Relaxed structures: amorphous Si30Zn30Sn20W20 oxide

A learned potential made each cell by melting and quenching, and DFT then relaxed it at 0 K.

A cell of the glass, with its volume free (O65Si10Sn7W7Zn10), relaxed in r2SCAN+rVV10:
99
Lattice="11.1596 0 0 0 11.1596 0 0 0 11.1596" pbc="T T T"
W 4.311 8.378 0.071
O 4.353 10.303 0.116
Zn 0.22 0.875 0.158
O 4.948 1.486 0.261
Si 7.705 5.926 0.301
O 1.186 10.283 0.602
Sn 8.879 2.96 0.783
Zn 0.388 4.152 0.992
O 7.423 4.552 1.131
O 0.701 6.054 1.055
Sn 5.806 3.172 1.184
Zn 8.278 0.177 1.27
O 9.894 1.166 1.344
O 7.959 7.128 1.305
O 5.505 8.211 1.403
O 6.519 10.619 1.408
O 2.932 8.501 1.509
O 7.339 2.008 1.635
Si 1.689 9.458 1.911
O 9.938 3.832 2.163
O 0.523 8.436 2.348
Si 0.355 6.845 2.461
O 1.353 3.57 2.593
Si 8.525 7.355 2.805
O 4.837 3.098 2.854
O 9.987 6.723 2.909
O 8.23 8.947 2.968
Sn 6.251 9.373 3.001
Zn 10.827 2.467 3.116
O 1.944 10.491 3.119
O 1.322 6.155 3.543
O 4.636 10.52 3.466
O 5.406 5.446 3.719
Si 1.597 4.575 3.846
O 7.726 6.491 3.909
O 3.014 1.466 4.131
Si 4.62 4.086 4.111
O 3.102 4.485 4.346
O 5.613 8.031 4.344
Si 6.241 6.565 4.519
W 3.237 10.969 4.45
O 0.089 1.6 4.69
O 6.93 10.518 4.694
O 0.599 4.203 5.091
O 2.341 9.185 5.244
O 7.809 3.731 5.543
O 5.144 3.549 5.578
O 8.154 8.306 5.975
O 6.239 6.054 6.11
O 0.042 7.326 6.076
O 3.91 0.129 6.225
W 0.713 2.354 6.222
W 7.292 9.931 6.328
O 2.43 2.665 6.363
O 2.272 6.374 6.552
W 1.962 8.114 6.635
W 6.733 4.298 6.725
Zn 0.391 5.421 6.655
Zn 4.256 2.173 6.791
Sn 9.868 8.388 7.008
O 9.201 10.259 6.981
O 5.878 9.067 7.105
O 0.578 0.905 7.237
O 7.019 0.281 7.3
O 10.939 3.543 7.333
O 3.401 8.526 7.637
O 6.045 2.802 7.746
O 0.706 8.996 7.814
Zn 5.199 7.405 7.937
Zn 4.388 10.291 7.897
O 7.982 4.708 7.987
Zn 10.103 0.385 8.117
O 8.995 1.935 8.17
O 4.937 5.605 8.518
O 10.693 5.589 8.679
O 9.089 7.73 8.681
O 3.498 2.383 8.807
Sn 7.144 1.535 8.895
Sn 9.594 3.76 8.892
O 2.602 10.96 9.189
O 5.221 0.35 9.313
Si 10.031 6.783 9.597
O 5.289 8.433 9.735
Sn 1.029 9.573 9.813
O 10.774 10.937 9.787
W 3.391 1.196 10.064
O 7.889 3.066 10.144
Si 5.025 5.488 10.129
O 2.593 8.4 10.123
O 0.027 7.733 10.242
O 7.332 0.279 10.492
O 6.459 6.171 10.505
O 10.554 3.268 10.64
O 9.099 5.842 10.589
O 4.888 4.035 10.823
O 3.887 6.422 10.931
Zn 1.829 6.85 10.962
Si 5.785 0.026 11.123
O 2.025 1.723 11.081

A cell of the glass, with its volume free (O68Si11Sn7W7Zn11), relaxed in r2SCAN+rVV10:
104
Lattice="11.1635 0 0 0 11.1635 0 0 0 11.1635" pbc="T T T"
Zn 9.915 4.742 0.099
O 1.709 2.05 0.156
O 0.343 10.927 0.223
Zn 2.195 4.921 0.258
Sn 6.323 9.519 0.291
W 8.095 1.527 0.548
O 4.443 5.793 0.63
O 8.199 5.641 0.741
O 2.312 8.766 0.797
O 6.868 0.328 0.896
Sn 0.013 1.626 1.028
O 0.402 4.712 1.068
O 10.068 9.108 1.427
O 9.444 0.812 1.645
O 4.755 9.785 1.567
Zn 0.756 9.585 1.669
O 7.753 2.739 1.919
Si 3.367 9.032 2.026
O 7.361 9.344 2.123
O 2.413 5.394 2.256
Si 7.887 5.974 2.341
O 4.436 3.761 2.441
Si 8.862 8.823 2.497
O 0.357 2.64 2.704
Sn 4.42 5.858 2.671
O 6.357 6.23 2.702
O 8.803 7.239 2.739
O 2.281 10.044 2.844
W 0.943 4.398 2.946
O 3.756 7.73 2.894
O 5.649 1.174 2.976
O 8.53 4.776 3.213
Zn 6.051 10.438 3.239
O 2.94 1.505 3.472
Si 8.004 3.262 3.458
W 4.541 2.382 3.574
O 10.985 5.463 3.822
O 9.364 9.51 3.877
O 6.479 3.425 4.045
O 2.04 3.974 4.306
O 8.974 2.469 4.429
O 4.501 10.279 4.487
Sn 2.709 11.009 4.579
O 4.599 5.506 4.904
O 7.102 10.48 4.936
Si 8.55 9.861 5.224
O 4.545 2.645 5.391
O 1.56 9.58 5.396
Zn 2.805 5.213 5.577
Zn 10.979 5.923 5.654
O 1.643 6.825 5.675
Sn 5.836 4.179 5.789
Zn 5.423 9.783 6.036
Zn 9.381 3.172 6.113
O 8.249 8.479 6.099
O 9.605 10.699 6.174
O 2.465 0.763 6.351
O 11.068 4.081 6.549
O 3.86 8.408 6.494
O 7.621 4.045 6.639
W 2.106 8.363 6.637
O 10.105 6.624 7.244
O 2.436 4.343 7.278
O 0.123 8.787 7.262
Si 10.366 10.118 7.493
O 6.71 9.849 7.629
O 4.636 11.13 7.555
Si 7.855 8.661 7.661
Si 3.011 0.182 7.754
O 5.524 3.673 7.79
Si 0.921 4.085 7.807
O 6.762 1.378 8.144
O 9.024 2.815 8.117
O 2.345 9.897 8.119
O 1.73 7.304 8.21
O 7.37 7.341 8.367
O 9.167 9.345 8.397
Si 6.024 11.14 8.447
O 10.943 0.06 8.473
W 7.276 3.258 8.538
Zn 3.923 4.41 8.537
W 11.067 7.047 8.674
O 0.865 2.744 8.789
O 4.68 6.142 8.827
O 0.503 5.255 8.882
O 2.903 1.17 9.04
Zn 10.154 1.662 9.173
O 7.446 4.858 9.352
Si 2.148 2.363 9.82
O 0.129 8.571 9.91
O 5.817 10.7 9.944
O 3.027 3.701 10.046
O 9.792 6.438 9.976
O 4.01 8.682 9.98
Zn 2.088 9.197 10.027
Sn 7.753 6.754 10.227
O 8.889 0.405 10.27
O 7.304 2.541 10.326
W 4.145 6.928 10.334
O 2.383 6.562 10.442
Sn 9.894 9.863 10.621
O 8.173 8.788 10.742
O 9.903 2.723 11.007
O 6.033 7.546 10.989

A cell of the glass, with its volume free (O65Si10Sn7W7Zn10), relaxed in r2SCAN+rVV10:
99
Lattice="11.0958 0 0 0 11.0958 0 0 0 11.0958" pbc="T T T"
Zn 0.083 4.858 0.011
O 1.878 0.14 0.169
W 9.459 1.719 0.43
O 6.089 3.448 0.364
O 8.215 5.707 0.412
O 10.189 3.319 0.643
W 5.004 8.4 0.556
O 5.293 6.667 0.677
O 8.959 8.279 0.846
O 0.832 8.784 0.946
Si 2.402 4.036 1.007
O 2.156 2.459 1.069
O 9.646 11.081 1.159
Si 2.027 0.952 1.566
O 3.846 4.274 1.701
W 8.887 6.816 1.719
O 1.177 4.781 1.794
O 2.712 7.037 2.02
O 8.322 1.961 2.055
Zn 5.543 3.287 2.158
O 5.237 9.019 2.22
Zn 4.269 6.005 2.34
O 10.702 6.813 2.334
O 3.283 0.538 2.432
O 0.722 0.861 2.507
W 1.41 8.163 2.521
O 5.531 1.478 2.792
O 9.456 4.637 2.863
O 7.694 7.181 2.976
Zn 7.154 0.615 3.067
Sn 10.153 10.887 3.055
O 2.363 9.391 3.229
O 6.81 4.13 3.423
Sn 0.163 5.183 3.533
O 10.883 9.113 3.625
O 8.231 10.169 3.567
Si 4.209 1.048 3.651
Zn 6.058 8.038 3.727
Sn 8.664 3.06 3.772
O 5.29 6.253 3.938
O 9.993 1.462 4.182
Zn 0.835 2 4.223
O 3.6 2.466 4.275
O 1.268 6.96 4.353
Si 6.18 5.056 4.614
O 0.78 3.775 4.692
O 4.516 10.995 4.694
O 7.398 1.828 4.779
O 3.029 5.042 5.041
O 10.021 6.132 5.058
Si 8.008 9.623 5.149
O 1.667 0.524 5.152
O 6.423 9.216 5.232
Sn 10.777 8.012 5.369
Si 3.729 3.575 5.477
O 7.345 5.719 5.524
O 5.28 4.083 5.564
O 8.875 8.372 5.603
O 9.165 3.807 5.671
Si 8.865 5.384 5.963
O 3.554 7.817 5.983
O 8.456 10.87 6.037
W 2.483 6.469 6.109
Si 7.636 1.172 6.246
O 0.415 9.559 6.416
Sn 5.026 10.276 6.467
O 6.192 0.736 6.848
O 3.131 3.011 6.837
O 0.79 7.024 6.837
W 1.42 11 6.791
Zn 10.234 2.766 7.18
O 3.186 10.643 7.179
O 0.37 1.243 7.344
O 8.439 1.943 7.424
O 9.157 5.774 7.51
O 2.81 5.666 7.668
O 5.531 9.151 8.002
O 0.471 3.956 8.066
Zn 11.086 5.791 8.092
Sn 2.405 3.698 8.593
Zn 7.594 0.744 8.834
O 7.976 10.036 8.827
O 7.277 4.371 9.011
O 7.266 7.416 8.967
Si 6.82 8.97 8.977
O 1.221 10.489 8.976
O 5.852 1.676 9.254
O 2.257 1.87 9.316
O 4.338 4.043 9.264
Sn 8.407 5.957 9.469
W 5.923 3.361 9.722
Si 1.225 0.787 9.847
O 10.363 6.063 9.882
O 10.828 1.271 10.259
O 8.166 1.868 10.356
Zn 1.71 9.331 10.448
O 2.019 4.505 10.552
O 6.23 9.163 10.563
O 3.452 8.694 10.858

A cell of the glass, with its volume free (O68Si11Sn7W7Zn11), relaxed in r2SCAN+rVV10:
104
Lattice="11.0969 0 0 0 11.0969 0 0 0 11.0969" pbc="T T T"
O 10.021 6.604 0.143
O 8.322 9.469 0.125
O 3.259 3.016 0.189
O 7.277 6.933 0.561
W 9.999 9.87 0.579
O 3.356 9.94 0.665
O 10.143 0.594 0.804
O 8.705 4.736 0.919
O 1.048 4.982 0.935
Sn 1.471 3.083 1.188
Zn 4.88 2.885 1.314
O 5.17 0.935 1.493
Zn 7.485 3.444 1.528
O 10.561 2.992 1.742
O 1.25 7.44 1.755
Sn 10.406 5.304 1.886
Zn 7.135 8.031 1.992
W 4.617 10.439 1.963
Si 9.808 1.599 2.077
O 8.165 1.744 2.206
O 10.24 9.307 2.204
O 5.962 3.825 2.635
O 1.996 2.083 2.746
O 3.743 8.259 2.725
O 6.079 9.543 2.663
O 9.578 6.849 2.816
W 2.13 7.871 3.227
O 3.689 10.84 3.377
O 10.165 0.927 3.492
O 10.964 4.784 3.752
O 4.256 2.517 3.877
O 7.49 7.75 3.927
O 1.409 9.355 3.985
Zn 10.34 10.083 4.043
Sn 7.996 1.244 4.239
Si 2.669 2.491 4.176
Si 5.51 3.549 4.188
O 8.331 10.346 4.174
O 8.862 3.303 4.252
Si 9.004 7.181 4.283
O 2.225 6.544 4.469
O 2.256 3.981 4.609
Sn 6.696 9.378 4.9
Zn 2.49 10.663 4.947
O 6.653 2.634 4.978
O 6.228 0.232 5.123
O 5.173 4.817 5.052
O 9.935 8.3 5.07
W 9.99 4.237 5.244
O 8.919 5.854 5.202
O 2.226 1.428 5.309
Si 2.055 5.272 5.535
O 10.854 2.557 5.682
O 5.026 8.661 5.698
O 10.564 10.822 5.945
O 0.529 5.328 6.106
O 8.581 1.37 6.287
Si 10.226 1.246 6.417
O 7.683 8.388 6.586
O 3.4 10.551 6.672
Sn 6.364 1.449 6.796
O 3.027 5.309 6.799
O 4.679 2.461 6.891
Zn 4.849 4.484 6.928
Si 4.103 9.11 6.935
Sn 9.763 9.144 6.969
Zn 3.113 1.381 7.091
O 9.489 4.297 7.105
O 2.869 8.031 7.107
O 6.447 5.819 7.44
O 0.508 8.959 7.522
O 9.532 7.154 7.813
O 6.334 10.887 7.848
O 10.91 1.349 7.921
Zn 10.827 5.727 7.853
W 7.634 7.023 7.926
Si 1.737 8.33 8.243
O 6.946 2.665 8.445
O 4.754 8.973 8.443
Zn 8.349 3.922 8.59
O 9.073 10.085 8.557
Zn 2.591 5.397 8.681
O 2.382 2.169 8.754
O 0.789 4.304 8.847
O 1.371 6.902 9.033
O 4.044 4.261 9.081
W 0.27 2.601 9.197
O 7.017 8.092 9.173
O 2.404 9.319 9.373
O 8.177 5.69 9.469
Sn 7.283 10.191 9.458
Si 3.627 2.806 9.639
O 4.822 1.696 9.664
O 9.73 3.007 9.705
Si 6.41 2.081 9.915
W 4.081 8.997 10.197
O 7.352 0.863 10.351
O 3.984 7.345 10.649
O 0.143 9.122 10.674
O 0.86 1.937 10.758
O 5.672 9.738 10.813
Zn 0.741 7.209 10.906
O 6.367 3.231 11.045
Si 8.464 6.081 11.051

A cell of the glass, with its volume free (O65Si10Sn7W7Zn10), relaxed in r2SCAN+rVV10:
99
Lattice="11.1526 0 0 0 11.1526 0 0 0 11.1526" pbc="T T T"
O 6.893 5.661 0.14
W 10.513 8.48 0.283
O 1.447 5.373 0.483
O 9.02 1.43 0.628
Si 2.052 1.718 0.551
O 4.898 9.95 0.581
W 8.197 4.624 0.732
Zn 4.404 8.014 0.757
O 9.66 10.231 0.842
O 8.907 7.756 1.081
O 9.849 5.15 1.395
O 0.638 8.386 1.392
O 1.476 2.921 1.488
O 2.233 0.469 1.565
W 8.062 0.159 1.762
O 7.561 3.396 1.827
Si 1.709 4.492 1.811
O 5.981 7.573 1.847
O 7.498 9.616 2.06
Zn 3.732 10.447 2.066
O 6.584 1.03 2.191
O 3.219 4.696 2.344
W 7.617 7.645 2.424
O 3.474 8.49 2.456
O 7.679 5.79 2.63
O 0.717 4.945 2.993
Si 10.288 5.284 3.034
O 8.997 0.36 3.315
Zn 1.836 0.995 3.391
O 5.469 3.963 3.426
O 3.903 0.538 3.64
Zn 5.391 1.898 3.563
O 10.014 6.781 3.553
Si 4.089 4.799 3.71
O 1.192 10.217 3.804
Sn 7.501 4.097 3.874
O 9.493 4.138 3.866
O 4.304 6.386 4.009
Si 3.717 7.91 3.956
O 7.694 8.083 4.185
O 0.894 2.038 4.58
O 6.345 10.857 4.633
O 7.057 2.316 4.658
O 4.806 8.873 4.712
O 2.375 7.978 4.91
O 3.394 4.099 4.986
Sn 8.066 0.646 5.078
Zn 10.407 7.026 5.371
O 7.307 5.244 5.485
W 1.257 9.729 5.493
Sn 4.449 10.965 5.486
Sn 6.682 8.976 5.648
Si 0.05 1.602 5.847
O 9.55 1.724 5.792
O 4.332 1.768 5.965
O 0.125 8.548 6.141
O 0.311 0.027 6.199
O 0.606 5.86 6.152
O 2.792 10.257 6.343
Zn 2.352 6.594 6.417
O 8.171 10.238 6.39
W 3.816 3.391 6.78
O 6.643 7.443 6.947
O 5.228 4.315 7.047
O 9.252 6.994 6.99
O 5.445 10.001 6.99
W 7.902 5.867 7.084
O 0.283 2.49 7.191
O 2.365 4.381 7.349
O 9.272 4.372 7.273
Sn 0.253 4.44 7.438
Zn 9.019 2.439 7.565
O 3.721 7.056 7.678
Zn 7.005 10.831 7.964
O 7.24 1.611 8.05
Zn 5.202 8.321 8.235
O 3.799 2.457 8.441
O 7.219 5.504 8.675
O 9.442 1.152 9.151
Si 3.442 6.543 9.229
O 0.17 4.571 9.397
O 1.818 6.641 9.371
O 6.359 9.487 9.363
O 4.866 0.456 9.667
O 3.982 5.115 9.687
Si 4.472 2.024 9.824
Zn 5.802 4.852 9.787
Sn 7.703 1.858 10.024
O 4.21 7.718 10.067
O 11.058 9.625 10.082
O 5.871 2.835 10.2
Si 0.755 5.799 10.243
O 8.542 3.68 10.382
O 10.691 6.891 10.484
Si 5.725 10.483 10.475
Sn 10.478 0.368 10.607
O 0.989 1.348 10.552
O 7.091 0.143 10.957
O 3.457 2.196 11.069

A cell of the glass, with its volume free (O68Si11Sn7W7Zn11), relaxed in r2SCAN+rVV10:
104
Lattice="11.2776 0 0 0 11.2776 0 0 0 11.2776" pbc="T T T"
O 0.624 0.593 0.126
O 3.465 2.401 0.074
O 0.97 3.124 0.121
O 6.23 2.478 0.245
O 2.838 4.94 0.168
O 3.867 7.41 0.216
Si 0.997 8.724 0.2
O 10.656 8.897 0.172
Si 4.869 1.612 0.395
Si 9.517 4.776 0.653
Si 2.612 6.459 0.681
Si 2.421 3.489 0.779
O 8.234 7.792 0.914
O 6.602 10.552 0.868
O 7.929 4.687 1.005
O 2.897 0.077 1.488
O 1.364 9.101 1.723
O 5.038 1.213 1.949
Sn 6.972 6.293 1.869
O 10.465 4.772 1.994
Sn 7.438 9.278 2.011
O 8.639 1.466 2.062
Zn 6.864 2.179 2.094
Zn 1.126 10.918 2.213
O 2.476 3.367 2.341
O 2.465 6.458 2.283
O 5.606 5.067 2.674
O 6.317 7.911 2.815
O 11.139 0.797 3.01
O 3.842 9.37 3.063
W 4.146 11.105 3.062
Zn 2.251 8.149 3.234
O 8.775 10.208 3.166
O 8.491 6.006 3.293
W 9.419 0.624 3.415
Zn 2.447 4.909 3.447
W 10.227 5.662 3.636
O 10.92 7.234 3.645
O 6.265 2.783 3.81
O 5.754 11.129 3.949
Si 5.644 4.267 4.061
O 1.152 9.707 4.22
O 3.135 0.536 4.328
O 0.654 4.784 4.29
O 4.037 4.085 4.59
O 8.754 1.763 4.673
O 2.839 6.96 4.867
Zn 6.076 1.407 5.132
O 9.676 4.776 5.285
O 6.443 4.902 5.285
O 10.091 11.008 5.341
W 0.356 10.124 5.731
O 3.462 9.464 6.027
Si 3.658 3.438 6.064
Sn 0.251 4.078 6.112
Zn 3.528 0.114 6.313
O 4.479 2.056 6.325
O 2.09 3.12 6.294
W 3.498 7.737 6.343
O 10.976 2.197 6.415
Sn 7.981 4.96 6.504
O 7.198 0.714 6.557
O 0.068 8.627 6.586
Sn 9.111 1.527 6.683
O 8.301 6.875 6.66
O 1.484 11.206 6.656
O 5.196 7.318 6.77
O 4.073 4.599 7.118
O 8.341 3.227 7.337
O 7.011 9.463 7.324
Zn 1.27 1.647 7.619
O 0.182 5.209 7.631
Si 6.54 10.947 7.632
Zn 0.476 7.035 7.748
O 2.404 7.417 7.689
O 4.955 11.222 7.748
Sn 6.896 7.579 7.868
O 9.519 0.141 8.067
O 6.558 5.4 8.061
Si 5.058 4.822 8.371
Zn 4.511 1.69 8.63
O 2.627 1.152 8.945
O 11.255 2.146 9.055
O 10.645 7.725 9.129
O 7.124 0.091 9.158
O 5.271 3.423 9.173
O 4.396 5.986 9.288
O 8.021 7.189 9.473
Si 8.76 11.102 9.465
O 5.617 8.294 9.651
O 8.712 9.592 9.981
Si 4.985 6.99 10.419
W 9.453 7.812 10.408
O 1.856 9.621 10.403
Zn 6.015 10.054 10.429
O 4.648 0.367 10.596
O 9.37 0.849 10.576
Sn 2.531 0.169 10.697
W 10.884 2.001 10.73
Zn 6.397 4.199 10.784
O 9.715 3.403 11.108
O 9.89 6.08 11.084
O 1.338 7.145 11.231
O 6.046 6.054 11.259
